Relaxed point defects in Bi2Si2O7 (C2/m)

Each is one defect in a periodic cell, named by the atoms that it adds and removes. Nearby atoms may have rearranged, and its site needn't be the most stable one. Unless it was free, the lattice is the bulk crystal's, which may come from another functional.

Bi in place of one O atom (Bi17O55Si16, charge +2, atomic moments summing to 0.7 μB), loosely relaxed in r2SCAN:
88
Lattice="5.4394 0 9.296 7.0937 9.2708 0.0147 -7.0937 9.2708 -0.0147" pbc="T T T"
Bi 0.049 2.719 0.039
Bi -0.101 6.36 0.151
Bi -0.142 15.701 0.156
O 1.357 10.75 0.994
O -4.831 11.029 1.016
O -2.018 12.425 0.951
O 5.129 12.467 1.033
O 5.059 5.837 1.11
O 1.477 8.064 1.066
O -2.089 5.895 1.228
O -5.313 8.344 1.207
O 0.649 13.739 1.217
O 0.681 4.486 1.326
O 4.195 9.269 1.38
O -2.92 9.371 1.526
Si -4.538 9.641 1.799
Bi 6.655 9.193 1.853
Si 1.113 9.414 1.861
Si -2.351 13.726 1.909
Si 4.707 13.745 1.969
O 3.106 13.632 2.227
O 3.165 4.401 2.318
O -0.393 9.373 2.425
Si 1.522 13.737 2.608
Si 1.585 4.507 2.701
Si -1.938 9.41 2.873
Si 3.796 9.237 2.967
O 2.153 9.474 3.171
O -1.472 13.773 3.292
O 2.239 0.333 3.402
O 5.516 13.704 3.387
O 1.215 15.153 3.362
O 1.338 5.914 3.493
O 1.161 3.214 3.624
O 4.081 7.759 3.551
O 1.209 12.449 3.552
O -2.255 8.054 3.682
O 4.433 10.538 3.685
O -2.312 10.75 3.692
Bi 6.346 6.468 4.361
Bi -0.801 6.416 4.498
Bi 2.771 16.764 4.565
Bi 6.291 12.075 4.703
Bi -0.81 12.156 4.754
Bi 2.725 1.865 4.925
Bi 2.677 11.228 4.964
Bi 2.68 7.132 5.09
O 4.439 5.952 5.745
O 7.872 7.801 5.686
O 4.259 15.379 5.67
O 7.026 4.881 5.785
O 0.395 7.891 5.75
O 7.774 10.5 5.802
O 0.654 10.558 5.874
O 6.969 13.906 5.89
O 4.395 3.284 5.97
O 3.343 9.201 5.989
O 10.486 9.169 5.956
O 4.17 12.668 5.994
Si 7.452 9.105 6.583
Si 3.875 14.134 6.648
Si 4.028 4.678 6.682
Si 0.237 9.209 6.675
O 2.38 4.801 6.803
O 5.85 8.976 6.853
O 2.286 14.278 7.033
Si 0.793 4.691 7.236
Si 7.747 4.889 7.245
O -1.309 9.347 7.176
Si 4.29 9.049 7.321
Si 11.267 9.208 7.399
O 3.854 7.633 8.047
O 1.209 9.172 8.006
O 8.272 9.152 8.007
O 0.342 12.753 7.983
O 4.752 14.165 8.017
O 3.737 1.332 8.12
O 0.452 6.026 8.107
O 7.284 6.165 8.144
O 7.633 12.595 8.077
O 4.722 4.686 8.151
O 3.84 17.126 8.233
O 4.098 10.28 8.345
Bi 2.02 11.373 8.692
Bi 5.477 12.116 9.078
Bi 1.842 7.359 9.185
Bi 8.977 11.104 9.249
Bi 8.826 7.427 9.295
